Relaxed structures: I41/amd TaBO4(110) on P42/mnm SnO2(100)

3 cells of TaBO4(110) on 5 of SnO2(100), with [001] along [01-1]; the film is strained by +5.0% and +0.5% in the plane and −2.4% along its normal. The learned potential PET-MAD placed the film on the substrate, for up to three pairs of terminations. DFT then relaxed up to 6 Å on each side of the interface, with the rest of the substrate held and the rest of the film rigid, and the same atoms of each slab alone.

The interface (24 B, 176 O, 40 Sn and 24 Ta atoms), relaxed in r2SCAN+rVV10:
264
Lattice="3.2048 4.7519 0 -9.6145 9.5039 0 0 0 50.4" pbc="T T F"
O -0.001 1.725 7.191
O -6.41 6.477 7.191
O -3.206 6.477 7.191
O -0.001 6.477 7.191
O -6.41 11.229 7.191
Sn -1.603 2.321 8.225
Sn -4.808 7.073 8.225
Sn -1.604 7.073 8.225
Sn -8.013 11.825 8.225
Sn -4.808 11.825 8.225
O -3.205 3.425 9.084
O 0 3.425 9.084
O -6.41 8.177 9.084
O -3.205 8.177 9.084
O -6.41 12.929 9.084
O -4.809 5.725 9.742
O -1.604 5.725 9.742
O 1.601 5.725 9.742
O -8.013 10.477 9.742
O -4.809 10.477 9.742
Sn -0.001 0.005 10.626
Sn -3.206 4.757 10.626
Sn -0.001 4.757 10.626
Sn -6.411 9.509 10.626
Sn -3.206 9.509 10.626
O -1.604 3.822 11.534
O 1.601 3.822 11.534
O -8.013 8.574 11.534
O -4.809 8.574 11.534
O -1.604 8.574 11.534
O 0 1.451 12.086
O -3.205 6.203 12.086
O 0 6.203 12.086
O -6.41 10.955 12.086
O -3.205 10.955 12.086
Sn -1.602 2.376 12.998
Sn 1.602 2.376 12.998
Sn -4.807 7.128 12.998
Sn -1.602 7.128 12.998
Sn -4.807 11.88 12.998
O -3.205 3.3 13.922
O 0 3.3 13.922
O -6.41 8.052 13.922
O -3.205 8.052 13.922
O -6.41 12.803 13.922
O -4.807 5.676 14.451
O -1.602 5.676 14.451
O 1.602 5.676 14.451
O -8.012 10.427 14.451
O -4.807 10.427 14.451
Sn 0 0 15.374
Sn -3.205 4.752 15.374
Sn 0 4.752 15.374
Sn -6.41 9.504 15.374
Sn -3.205 9.504 15.374
O -1.602 3.828 16.298
O 1.602 3.828 16.298
O -8.012 8.58 16.298
O -4.807 8.58 16.298
O -1.602 8.58 16.298
O 0 1.452 16.827
O -3.205 6.204 16.827
O 0 6.204 16.827
O -6.41 10.956 16.827
O -3.205 10.956 16.827
Sn -1.602 2.376 17.75
Sn 1.602 2.376 17.75
Sn -4.807 7.128 17.75
Sn -1.602 7.128 17.75
Sn -4.807 11.88 17.75
O -3.205 3.3 18.674
O 0 3.3 18.674
O -6.41 8.052 18.674
O -3.205 8.052 18.674
O -6.41 12.803 18.674
O -4.807 5.676 19.203
O -1.602 5.676 19.203
O 1.602 5.676 19.203
O -8.012 10.427 19.203
O -4.807 10.427 19.203
Sn 0 0 20.126
Sn -3.205 4.752 20.126
Sn 0 4.752 20.126
Sn -6.41 9.504 20.126
Sn -3.205 9.504 20.126
O -1.601 3.84 21.042
O 1.597 3.799 20.977
O -7.994 8.569 21.015
O -4.808 8.568 21.067
O -1.613 8.593 21.076
O -6.417 10.967 21.516
O -0.032 1.439 21.598
O -3.178 6.21 21.617
O 0.027 6.21 21.588
O -3.233 10.882 21.643
Sn 1.594 2.372 22.434
Sn -4.814 7.091 22.471
Sn -4.858 11.901 22.468
Sn -1.614 2.45 22.566
Sn -1.521 7.117 22.554
O -6.441 12.88 23.255
O 0.067 3.339 23.37
O -3.196 3.407 23.432
O -6.434 7.959 23.433
O -3.194 7.94 23.52
O 1.584 5.667 23.94
O -7.961 10.4 23.888
O -5.043 10.412 23.888
O -4.848 5.629 23.971
O -1.536 5.663 24.063
Sn -3.403 9.613 24.575
Sn 0.026 0.073 24.706
Sn 0.141 4.608 25.014
Sn -6.561 9.342 24.987
Sn -3.182 5.086 25.077
O -8.177 8.177 25.643
O -4.89 8.39 25.651
O -0.967 3.138 25.798
O 1.945 3.678 25.799
O -0.511 8.321 26.154
O 0.501 5.911 26.522
O -3.417 10.064 26.479
O -6.745 10.682 26.5
O 0.393 0.682 26.644
O -4.316 6.162 26.641
O -1.843 5.32 26.71
Ta -2.14 3.237 27.295
B -5.518 5.727 27.334
B -7.951 10.465 27.316
Ta -6.334 12.864 27.28
B -0.596 5.653 27.422
Ta -4.107 8.118 27.476
O -5.801 6.985 28.081
O -7.851 9.166 28.113
O -2.401 9.171 28.147
O -7.967 11.71 28.08
O -0.421 4.366 28.162
O -0.567 6.871 28.239
O -5.153 9.214 28.631
O -5.328 11.687 28.634
O -1.094 2.123 28.678
O 2.322 4.394 28.681
O -3.011 4.388 28.788
O -3.185 6.946 28.761
Ta 0.593 3.278 29.45
B -3.095 5.644 29.523
B 2.217 5.658 29.456
Ta -1.465 8.034 29.536
Ta -6.879 8.056 29.467
B -5.26 10.477 29.462
O 0.263 1.299 30.23
O 0.999 5.25 30.246
O -6.465 10.029 30.22
O -4.03 10.839 30.219
O -4.341 5.29 30.287
O -1.895 6.061 30.307
O -5.405 7.658 30.828
O -8.289 8.438 30.845
O -7.535 12.385 30.844
O -0.821 3.677 30.858
O -0.066 7.646 30.889
O -2.957 8.458 30.86
B -2.042 3.293 31.617
Ta -0.441 5.667 31.627
B -4.178 8.045 31.617
Ta -7.919 10.419 31.627
Ta -2.578 10.419 31.627
B -6.315 12.797 31.617
O -1.949 2.044 32.406
O -2.139 4.548 32.4
O -4.085 6.796 32.406
O -4.276 9.299 32.4
O -6.222 11.548 32.406
O -6.413 14.051 32.4
O 0.721 2.044 32.982
O 0.532 4.546 32.988
O -6.758 6.796 32.982
O -1.416 6.796 32.982
O -6.946 9.298 32.988
O -1.605 9.298 32.988
B 0.628 3.294 33.773
Ta -3.109 5.671 33.763
Ta 2.233 5.671 33.763
B -6.85 8.046 33.773
B -1.508 8.046 33.773
Ta -5.245 10.423 33.763
O -3.497 3.712 34.549
O 1.844 3.712 34.549
O -5.634 8.464 34.549
O -0.585 2.873 34.551
O -2.722 7.625 34.551
O -4.858 12.377 34.551
O -1.652 5.248 35.118
O -4.566 6.088 35.122
O 0.775 6.088 35.122
O -9.13 10 35.118
O -3.788 10 35.118
O -6.703 10.84 35.122
Ta -2.043 3.291 35.909
B -0.439 5.669 35.899
Ta -4.18 8.043 35.909
B -7.917 10.421 35.899
B -2.576 10.421 35.899
Ta -6.317 12.795 35.909
O -0.347 4.42 36.688
O -5.878 6.923 36.682
O -0.537 6.923 36.682
O -7.824 9.171 36.688
O -2.483 9.172 36.688
O -8.015 11.675 36.682
O -1.07 2.17 37.27
O -3.018 4.42 37.264
O 2.323 4.42 37.264
O -3.207 6.922 37.27
O -5.155 9.172 37.264
O -5.343 11.674 37.27
Ta 0.63 3.295 38.045
Ta -6.848 8.047 38.045
Ta -1.506 8.047 38.045
B -3.111 5.67 38.054
B 2.231 5.67 38.054
B -5.247 10.422 38.054
O 0.245 1.322 38.822
O -4.327 5.263 38.825
O 1.015 5.263 38.825
O -1.891 6.074 38.822
O -6.463 10.015 38.825
O -4.028 10.826 38.822
O -0.829 3.692 39.402
O -5.388 7.647 39.398
O -0.046 7.647 39.398
O -8.307 8.444 39.402
O -2.966 8.444 39.402
O -7.524 12.399 39.398
B -2.041 3.293 40.155
Ta -0.441 5.669 40.192
B -4.178 8.045 40.155
Ta -7.919 10.421 40.192
Ta -2.578 10.421 40.192
B -6.314 12.797 40.155
O -2.168 4.556 40.949
O -4.305 9.308 40.949
O -6.441 14.06 40.949
O -1.92 2.033 40.953
O -4.057 6.785 40.953
O -6.193 11.537 40.953
O 0.876 2.042 41.584
O 0.375 4.551 41.594
O -6.601 6.794 41.584
O -1.26 6.794 41.584
O -7.103 9.303 41.594
O -1.761 9.303 41.594
Ta -3.109 5.671 42.248
Ta 2.232 5.671 42.248
Ta -5.246 10.423 42.248
B 0.629 3.296 42.481
B -6.849 8.048 42.481
B -1.507 8.048 42.481
O -0.475 2.56 43.207
O -3.604 4.022 43.205
O 1.737 4.022 43.205
O -2.611 7.312 43.207
O -5.741 8.774 43.205
O -4.748 12.064 43.207

The strained slab of I41/amd TaBO4(110) alone (24 B, 96 O and 24 Ta atoms), relaxed in r2SCAN+rVV10:
144
Lattice="3.2048 4.7519 0 -9.6145 9.5039 0 0 0 30.24" pbc="T T F"
O -1.412 4.221 6.631
O -3.654 9.596 6.85
O 0.493 5.929 6.852
O -4.654 6.316 6.901
O -9.068 9.634 6.869
O -6.83 11.082 6.887
B -0.369 4.911 7.278
B -7.958 10.369 7.596
B -2.59 10.367 7.595
Ta -2.292 2.882 7.815
Ta -4.21 7.979 7.837
Ta -6.349 12.734 7.829
O -0.845 7.198 8.338
O 1.391 2.175 8.44
O -6.074 7.003 8.394
O -0.211 4.374 8.546
O -7.722 9.179 8.514
O -2.392 9.301 8.605
O -1.198 2.029 9.087
O -2.925 4.417 9.072
O -3.245 6.94 9.131
O -5.152 9.151 9.113
O -5.378 11.663 9.118
O 2.343 4.332 9.152
Ta 0.609 3.269 9.891
B 2.221 5.585 9.946
B -3.035 5.65 9.882
Ta -6.854 8.056 9.873
Ta -1.49 8.152 9.884
B -5.242 10.402 9.914
O 0.229 1.297 10.648
O -1.83 6.075 10.62
O -4.021 10.813 10.647
O 1.038 5.211 10.72
O -4.257 5.275 10.703
O -6.454 10.018 10.682
O -0.829 3.673 11.235
O -5.399 7.636 11.235
O -0.036 7.635 11.23
O -8.309 8.445 11.242
O -7.541 12.369 11.243
O -2.959 8.455 11.258
B -2.043 3.294 12.015
Ta -0.442 5.668 12.025
B -4.179 8.046 12.015
Ta -7.92 10.42 12.025
Ta -2.579 10.42 12.025
B -6.316 12.798 12.015
O -1.95 2.044 12.804
O -2.14 4.548 12.798
O -4.086 6.796 12.804
O -4.277 9.3 12.798
O -6.223 11.548 12.804
O -6.413 14.052 12.798
O 0.72 2.045 13.38
O 0.531 4.547 13.386
O -6.758 6.797 13.38
O -1.417 6.797 13.38
O -6.947 9.299 13.386
O -1.605 9.299 13.386
B 0.627 3.295 14.171
Ta -3.11 5.672 14.161
Ta 2.232 5.672 14.161
B -6.85 8.046 14.171
B -1.509 8.046 14.171
Ta -5.246 10.424 14.161
O -0.586 2.874 14.949
O -3.498 3.713 14.948
O 1.843 3.713 14.948
O -2.723 7.626 14.949
O -5.635 8.465 14.948
O -4.859 12.378 14.949
O -1.653 5.249 15.516
O -4.567 6.089 15.52
O 0.774 6.089 15.52
O -9.13 10.001 15.516
O -3.789 10.001 15.516
O -6.704 10.841 15.52
Ta -2.044 3.292 16.307
B -0.44 5.67 16.297
Ta -4.181 8.044 16.307
B -7.918 10.422 16.297
B -2.577 10.422 16.297
Ta -6.317 12.796 16.307
O -0.348 4.42 17.086
O -5.879 6.924 17.08
O -0.538 6.924 17.08
O -7.825 9.172 17.086
O -2.484 9.172 17.086
O -8.016 11.676 17.08
O -1.071 2.171 17.668
O -3.019 4.421 17.662
O 2.322 4.421 17.662
O -3.208 6.923 17.668
O -5.156 9.173 17.662
O -5.344 11.675 17.668
Ta 0.629 3.296 18.443
Ta -6.848 8.048 18.443
Ta -1.507 8.048 18.443
B -3.112 5.671 18.452
B 2.23 5.671 18.452
B -5.248 10.422 18.452
O 0.244 1.323 19.22
O -4.328 5.264 19.224
O 1.014 5.264 19.224
O -1.892 6.075 19.22
O -6.464 10.016 19.224
O -4.029 10.827 19.22
O -0.83 3.692 19.8
O -5.388 7.648 19.797
O -0.047 7.648 19.797
O -8.308 8.444 19.8
O -2.967 8.444 19.8
O -7.525 12.4 19.797
B -2.042 3.294 20.553
Ta -0.442 5.67 20.59
B -4.178 8.046 20.553
Ta -7.92 10.422 20.59
Ta -2.579 10.422 20.59
B -6.315 12.798 20.553
O -2.169 4.556 21.347
O -4.306 9.308 21.347
O -6.442 14.06 21.347
O -1.921 2.034 21.351
O -4.058 6.786 21.351
O -6.194 11.538 21.351
O 0.876 2.043 21.982
O 0.374 4.551 21.992
O -6.602 6.795 21.982
O -1.261 6.795 21.982
O -7.104 9.303 21.992
O -1.762 9.303 21.992
Ta -3.11 5.672 22.647
Ta 2.231 5.672 22.647
Ta -5.247 10.424 22.647
B 0.628 3.297 22.879
B -6.85 8.049 22.879
B -1.508 8.049 22.879
O -0.476 2.561 23.606
O -3.605 4.023 23.603
O 1.736 4.023 23.603
O -2.612 7.313 23.606
O -5.742 8.775 23.603
O -4.749 12.065 23.606
